Relaxed crystal structures

NiBBi (P4/nmm), relaxed in r2SCAN+rVV10:
{"group": "P4/nmm", "origin": 2, "cell": {"a": 3.062, "c": 10.15}, "sites": [["Ni", "2c", 0.25, 0.25, 0.1311], ["B", "2a", 0.75, 0.25, 0], ["Bi", "2c", 0.25, 0.25, 0.6767]]}

NiBBi (C2/m), relaxed in r2SCAN+rVV10:
{"group": "C2/m", "cell": {"a": 5.797, "b": 5.442, "c": 12.838, "beta": 96.07}, "sites": [["Ni", "8j", 0.8961, 0.2498, 0.0893], ["B", "4i", 0.1341, 0, 0.0387], ["B", "4i", 0.6342, 0, 0.0388], ["Bi", "4i", 0.1828, 0, 0.2424], ["Bi", "4i", 0.7328, 0, 0.4388]]}

NiBBi (P-1), relaxed in r2SCAN+rVV10:
{"group": "P-1", "cell": {"a": 4.162, "b": 8.135, "c": 37.088, "alpha": 89.12, "beta": 91.54, "gamma": 88.3}, "sites": [["B", "2i", 0.1282, 0.0617, 0.0135], ["B", "2i", 0.6298, 0.3112, 0.0135], ["B", "2i", 0.1273, 0.5617, 0.0135], ["B", "2i", 0.6279, 0.8114, 0.0135], ["Ni", "2i", 0.6327, 0.0602, 0.0292], ["Ni", "2i", 0.1333, 0.3101, 0.0293], ["Ni", "2i", 0.6312, 0.5605, 0.0292], ["Ni", "2i", 0.1316, 0.8108, 0.0293], ["Ni", "2i", 0.1428, 0.0572, 0.0697], ["Ni", "2i", 0.6431, 0.3071, 0.0697], ["Ni", "2i", 0.141, 0.5576, 0.0697], ["Ni", "2i", 0.6411, 0.8076, 0.0697], ["B", "2i", 0.6462, 0.0556, 0.0862], ["B", "2i", 0.1485, 0.3055, 0.0861], ["B", "2i", 0.6441, 0.557, 0.086], ["B", "2i", 0.1457, 0.8068, 0.0863], ["B", "2i", 0.9047, 0.1782, 0.1124], ["B", "2i", 0.4024, 0.4295, 0.1123], ["B", "2i", 0.9008, 0.68, 0.1124], ["B", "2i", 0.4023, 0.9293, 0.1127], ["Ni", "2i", 0.4096, 0.1782, 0.1282], ["Ni", "2i", 0.906, 0.4278, 0.1274], ["Ni", "2i", 0.4038, 0.6785, 0.1281], ["Ni", "2i", 0.906, 0.9281, 0.1282], ["Bi", "2i", 0.9244, 0.1833, 0.1798], ["Bi", "2i", 0.914, 0.6627, 0.1797], ["Bi", "2i", 0.4606, 0.4214, 0.25], ["Bi", "2i", -0.0195, 0.9181, 0.2553], ["Bi", "2i", 0.4824, 0.1015, 0.2978], ["Bi", "2i", -0.035, 0.5833, 0.2971], ["Bi", "2i", 0.4827, 0.7912, 0.3648], ["Bi", "2i", -0.0137, 0.2899, 0.3659], ["Bi", "2i", 0.4886, 0.4641, 0.4099], ["Bi", "2i", -0.0146, 0.9591, 0.4099], ["Bi", "2i", 0.4984, 0.1643, 0.4776], ["Bi", "2i", -0.0006, 0.6653, 0.4778]]}

NiBBi (Pc), relaxed in r2SCAN+rVV10:
{"group": "Pc", "cell": {"a": 6.5, "b": 46.51, "c": 4.172, "beta": 107.3}, "sites": [["Ni", "2a", 0, 0.0162, 0], ["Ni", "2a", 0.0009, 0.14, 0.4939], ["Ni", "2a", 0.1669, 0.0623, 0.3317], ["Ni", "2a", 0.1668, 0.0942, 0.8293], ["Ni", "2a", 0.3335, 0.0163, 0.6661], ["Ni", "2a", 0.336, 0.1394, 0.1642], ["Ni", "2a", 0.5, 0.0622, 0.0005], ["Ni", "2a", 0.5015, 0.0941, 0.5024], ["Ni", "2a", 0.6609, 0.1403, 0.8372], ["Ni", "2a", 0.6669, 0.0163, 0.3338], ["Ni", "2a", 0.8324, 0.0944, 0.1682], ["Ni", "2a", 0.8338, 0.0624, 0.6679], ["B", "2a", 0, 0.0285, 0.4998], ["B", "2a", 0.0003, 0.1279, 0.9972], ["B", "2a", 0.1667, 0.0498, 0.8327], ["B", "2a", 0.1685, 0.1073, 0.331], ["B", "2a", 0.3334, 0.0285, 0.1663], ["B", "2a", 0.3348, 0.128, 0.6663], ["B", "2a", 0.5003, 0.0498, 0.5003], ["B", "2a", 0.5, 0.1072, 0.0015], ["B", "2a", 0.6654, 0.1285, 0.3353], ["B", "2a", 0.6671, 0.0285, 0.8338], ["B", "2a", 0.8318, 0.1076, 0.6659], ["B", "2a", 0.8335, 0.0499, 0.1668], ["Bi", "2a", 0.03, 0.3621, 0.4643], ["Bi", "2a", 0.0364, 0.4766, 0.467], ["Bi", "2a", 0.0566, 0.4089, 0.9768], ["Bi", "2a", 0.0627, 0.2491, 0.4856], ["Bi", "2a", 0.0686, 0.2966, 0.9883], ["Bi", "2a", 0.4593, 0.1923, 0.6851], ["Bi", "2a", 0.5472, 0.3511, 0.2361], ["Bi", "2a", 0.5553, 0.4656, 0.2397], ["Bi", "2a", 0.5728, 0.4187, 0.7477], ["Bi", "2a", 0.5779, 0.2394, 0.2451], ["Bi", "2a", 0.5792, 0.3038, 0.7501], ["Bi", "2a", 0.9881, 0.182, 0.9809]]}

NiBBi (P21/m), relaxed in r2SCAN+rVV10:
{"group": "P2_1/m", "cell": {"a": 3.927, "b": 3.095, "c": 103.289, "beta": 93.29}, "sites": [["B", "2e", 0.1081, 0.25, 0.8471], ["Ni", "2e", 0.5949, 0.25, 0.856], ["B", "2e", 0.3794, 0.25, 0.8741], ["Ni", "2e", 0.8937, 0.25, 0.8816], ["B", "2e", 0.6816, 0.25, 0.8998], ["Ni", "2e", 0.1968, 0.25, 0.907], ["B", "2e", -0.0167, 0.25, 0.9253], ["Ni", "2e", 0.4978, 0.25, 0.9325], ["B", "2e", 0.2837, 0.25, 0.9508], ["Ni", "2e", 0.7981, 0.25, 0.958], ["B", "2e", 0.5844, 0.25, 0.9763], ["Ni", "2e", 0.0989, 0.25, 0.9835], ["B", "2e", 0.8854, 0.25, 0.0017], ["Ni", "2e", 0.3998, 0.25, 0.009], ["B", "2e", 0.1863, 0.25, 0.0272], ["Ni", "2e", 0.7007, 0.25, 0.0345], ["B", "2e", 0.4867, 0.25, 0.0527], ["Ni", "2e", 1.0012, 0.25, 0.06], ["B", "2e", 0.7876, 0.25, 0.0782], ["Ni", "2e", 0.3023, 0.25, 0.0855], ["B", "2e", 0.0883, 0.25, 0.1037], ["Ni", "2e", 0.6022, 0.25, 0.111], ["B", "2e", 0.3857, 0.25, 0.1294], ["Ni", "2e", 0.8995, 0.25, 0.1361], ["B", "2e", 0.6687, 0.25, 0.1547], ["Ni", "2e", 0.1755, 0.25, 0.16], ["Bi", "2e", 0.2606, 0.75, 0.1811], ["Bi", "2e", -0.1899, 0.75, 0.2074], ["Bi", "2e", 0.3454, 0.75, 0.232], ["Bi", "2e", -0.1153, 0.75, 0.2585], ["Bi", "2e", 0.4224, 0.75, 0.2833], ["Bi", "2e", -0.038, 0.75, 0.3092], ["Bi", "2e", 0.4992, 0.75, 0.3343], ["Bi", "2e", 0.0386, 0.75, 0.3601], ["Bi", "2e", 0.5764, 0.75, 0.3851], ["Bi", "2e", 0.1158, 0.75, 0.4111], ["Bi", "2e", 0.6529, 0.75, 0.4359], ["Bi", "2e", 0.1935, 0.75, 0.4625], ["Bi", "2e", 0.7296, 0.75, 0.4865]]}

NiBBi (P-1), relaxed in r2SCAN+rVV10:
{"group": "P-1", "cell": {"a": 3.991, "b": 4.169, "c": 80.329, "alpha": 89.64, "beta": 88.73, "gamma": 73.25}, "sites": [["B", "2i", 0.3355, 0.0897, 0.8546], ["Ni", "2i", 0.8716, 0.9518, 0.8499], ["B", "2i", 0.4735, 0.5493, 0.8807], ["Ni", "2i", 1.0018, 0.4206, 0.8741], ["B", "2i", 0.6091, 0.0055, 0.9055], ["Ni", "2i", 0.1395, 0.8767, 0.8984], ["B", "2i", 0.7472, 0.4622, 0.9303], ["Ni", "2i", 0.2779, 0.3324, 0.9232], ["B", "2i", 0.8852, 0.9186, 0.955], ["Ni", "2i", 0.4157, 0.789, 0.948], ["B", "2i", 0.0234, 0.3748, 0.9797], ["Ni", "2i", 0.5538, 0.2453, 0.9727], ["B", "2i", 0.1616, 0.8309, 0.0045], ["Ni", "2i", 0.692, 0.7017, 0.9974], ["B", "2i", 0.2997, 0.2871, 0.0292], ["Ni", "2i", 0.8302, 0.1577, 0.0222], ["B", "2i", 0.4379, 0.7434, 0.0539], ["Ni", "2i", 0.9682, 0.6138, 0.0469], ["B", "2i", 0.5766, 0.1997, 0.0787], ["Ni", "2i", 0.1064, 0.0706, 0.0717], ["B", "2i", 0.7141, 0.6557, 0.1034], ["Ni", "2i", 0.2449, 0.5273, 0.0963], ["B", "2i", 0.8452, 0.112, 0.1286], ["Ni", "2i", 0.385, 0.9809, 0.121], ["B", "2i", -0.0126, 0.5732, 0.1525], ["Ni", "2i", 0.5181, 0.448, 0.146], ["Bi", "2i", 0.3155, 0.3352, 0.1778], ["Bi", "2i", 0.7311, 0.7148, 0.2039], ["Bi", "2i", 0.0498, 0.1297, 0.2272], ["Bi", "2i", 0.4677, 0.4629, 0.2554], ["Bi", "2i", 0.7871, 0.8793, 0.2781], ["Bi", "2i", 0.2097, 0.2045, 0.3072], ["Bi", "2i", 0.5334, 0.6189, 0.3296], ["Bi", "2i", 0.9567, 0.9446, 0.3592], ["Bi", "2i", 0.2839, 0.3572, 0.3814], ["Bi", "2i", 0.7072, 0.6853, 0.4111], ["Bi", "2i", 0.0365, 0.0964, 0.4333], ["Bi", "2i", 0.4587, 0.4252, 0.463], ["Bi", "2i", 0.789, 0.8363, 0.4851]]}

NiBBi (Pnma), relaxed in r2SCAN+rVV10:
{"group": "Pnma", "cell": {"a": 6.841, "b": 3.167, "c": 9.103}, "sites": [["Ni", "4c", 0.2185, 0.25, -0.0571], ["B", "4c", 0.9466, 0.25, 0.0122], ["Bi", "4c", 0.5987, 0.25, 0.8418]]}

NiBBi (P-1), relaxed in r2SCAN+rVV10:
{"group": "P-1", "cell": {"a": 3.104, "b": 4.847, "c": 88.607, "alpha": 90.47, "beta": 90.62, "gamma": 71.18}, "sites": [["B", "2i", 0.8803, 0.1474, 0.8497], ["Ni", "2i", 0.2468, 0.4218, 0.8612], ["B", "2i", 0.0799, 0.7651, 0.8754], ["Ni", "2i", 0.4517, 0.028, 0.8863], ["B", "2i", 0.2829, 0.3742, 0.9009], ["Ni", "2i", 0.6539, 0.6389, 0.9119], ["B", "2i", 0.4849, -0.0144, 0.9264], ["Ni", "2i", 0.8562, 0.2498, 0.9373], ["B", "2i", 0.6873, 0.5963, 0.9519], ["Ni", "2i", 0.0586, 0.8605, 0.9629], ["B", "2i", 0.8897, 0.207, 0.9774], ["Ni", "2i", 0.2611, 0.4712, 0.9884], ["B", "2i", 0.0922, 0.8177, 0.0029], ["Ni", "2i", 0.4635, 0.082, 0.0138], ["B", "2i", 0.2946, 0.4285, 0.0284], ["Ni", "2i", 0.666, 0.6926, 0.0394], ["B", "2i", 0.497, 0.0392, 0.0539], ["Ni", "2i", 0.8684, 0.3033, 0.0649], ["B", "2i", 0.6995, 0.6499, 0.0794], ["Ni", "2i", 0.0707, 0.9143, 0.0904], ["B", "2i", 0.9017, 0.2608, 0.1049], ["Ni", "2i", 0.2729, 0.5255, 0.1158], ["B", "2i", 0.1027, 0.8741, 0.1305], ["Ni", "2i", 0.4753, 0.1361, 0.1418], ["B", "2i", 0.3029, 0.4889, 0.1554], ["Ni", "2i", 0.6747, 0.7511, 0.1645], ["Bi", "2i", 1.4065, 0.2678, 0.1803], ["Bi", "2i", 1.2383, 0.7223, 0.2086], ["Bi", "2i", 0.5614, 0.2583, 0.233], ["Bi", "2i", 0.4276, 0.718, 0.2594], ["Bi", "2i", 0.7935, 0.2508, 0.2846], ["Bi", "2i", 0.7605, 0.7353, 0.3099], ["Bi", "2i", 0.278, 0.2317, 0.3353], ["Bi", "2i", 0.3445, 0.756, 0.3605], ["Bi", "2i", 0.9768, 0.2291, 0.386], ["Bi", "2i", 1.0701, 0.7562, 0.4114], ["Bi", "2i", 0.6217, 0.2449, 0.4366], ["Bi", "2i", 0.6155, 0.7397, 0.462], ["Bi", "2i", 1.0417, 0.2623, 0.4872]]}

NiBBi (P-1), relaxed in r2SCAN+rVV10:
{"group": "P-1", "cell": {"a": 4.842, "b": 4.846, "c": 59.151, "alpha": 90.5, "beta": 84.96, "gamma": 96.03}, "sites": [["B", "2i", 0.6017, 0.5999, 0.8612], ["Ni", "2i", 0.3209, 0.8824, 0.8611], ["B", "2i", 0.1749, 0.1931, 0.8803], ["Ni", "2i", 0.8815, 0.4706, 0.8826], ["B", "2i", 0.7407, 0.7809, 0.9045], ["Ni", "2i", 0.4538, 0.0637, 0.9046], ["B", "2i", 0.3139, 0.3752, 0.9269], ["Ni", "2i", 1.0291, 0.6598, 0.9269], ["B", "2i", 0.889, 0.9735, 0.9492], ["Ni", "2i", 0.6054, 0.2575, 0.9492], ["B", "2i", 0.4635, 0.5709, 0.9718], ["Ni", "2i", 0.1778, 0.8554, 0.9719], ["B", "2i", 0.0378, 0.169, 0.9944], ["Ni", "2i", 0.7529, 0.4541, 0.9944], ["B", "2i", 0.6117, 0.7677, 0.0169], ["Ni", "2i", 0.3275, 0.0518, 0.0169], ["B", "2i", 0.186, 0.3655, 0.0395], ["Ni", "2i", 0.9017, 0.6501, 0.0393], ["B", "2i", 0.7613, 0.963, 0.0621], ["Ni", "2i", 0.4772, 0.2482, 0.0618], ["B", "2i", 0.335, 0.5599, 0.0845], ["Ni", "2i", 0.0481, 0.8452, 0.085], ["B", "2i", -0.094, 0.1579, 0.1077], ["Ni", "2i", 0.6274, 0.4442, 0.1065], ["B", "2i", 0.4688, 0.7414, 0.1315], ["Ni", "2i", 0.1956, 0.0349, 0.1284], ["Bi", "2i", -0.0261, 0.9665, 0.1719], ["Bi", "2i", 0.5452, 0.4197, 0.1775], ["Bi", "2i", 0.6958, 0.0915, 0.2289], ["Bi", "2i", 1.1141, 0.6722, 0.2299], ["Bi", "2i", 1.123, 0.6104, 0.2818], ["Bi", "2i", 0.5453, 0.1876, 0.2825], ["Bi", "2i", 0.5393, 0.1351, 0.3366], ["Bi", "2i", 0.9569, 0.7166, 0.3379], ["Bi", "2i", 0.9579, 0.6588, 0.3909], ["Bi", "2i", 0.3773, 0.2388, 0.3917], ["Bi", "2i", 0.3741, 0.1845, 0.4451], ["Bi", "2i", 0.7927, 0.7651, 0.4463], ["Bi", "2i", 0.7907, 0.7096, 0.4995]]}

NiBBi (P-1), relaxed in r2SCAN+rVV10:
{"group": "P-1", "cell": {"a": 4.915, "b": 4.915, "c": 33.904, "alpha": 91.89, "beta": 91.41, "gamma": 103.66}, "sites": [["Ni", "2i", 0.0982, 0.1032, 0.4092], ["Ni", "2i", 0.1007, 0.6143, 0.4328], ["Ni", "2i", 0.2042, 0.4713, 0.3571], ["Ni", "2i", 0.2486, 0.9957, 0.4886], ["Ni", "2i", 0.2514, 0.5047, 0.5113], ["Ni", "2i", 0.2953, 0.029, 0.6438], ["Ni", "2i", 0.3996, 0.8854, 0.5673], ["Ni", "2i", 0.4004, 0.3951, 0.5908], ["B", "2i", 0.0097, 0.7585, 0.5348], ["B", "2i", 0.0399, 0.275, 0.6251], ["B", "2i", 0.1441, 0.1294, 0.545], ["B", "2i", 0.1656, 0.6445, 0.6162], ["B", "2i", 0.3343, 0.8551, 0.3838], ["B", "2i", 0.356, 0.3708, 0.4548], ["B", "2i", 0.4612, 0.2241, 0.3752], ["B", "2i", 0.4904, 0.7416, 0.4652], ["Bi", "2i", 0.058, 0.2965, 0.7008], ["Bi", "2i", 0.1189, 0.3095, 0.8596], ["Bi", "2i", 0.1224, 0.4057, 0.0534], ["Bi", "2i", 0.2474, 0.3521, 0.194], ["Bi", "2i", 0.3263, 0.1601, 0.9743], ["Bi", "2i", 0.3288, 0.0599, 0.7826], ["Bi", "2i", 0.438, 0.2083, 0.3009], ["Bi", "2i", 0.4427, 0.1146, 0.1134]]}
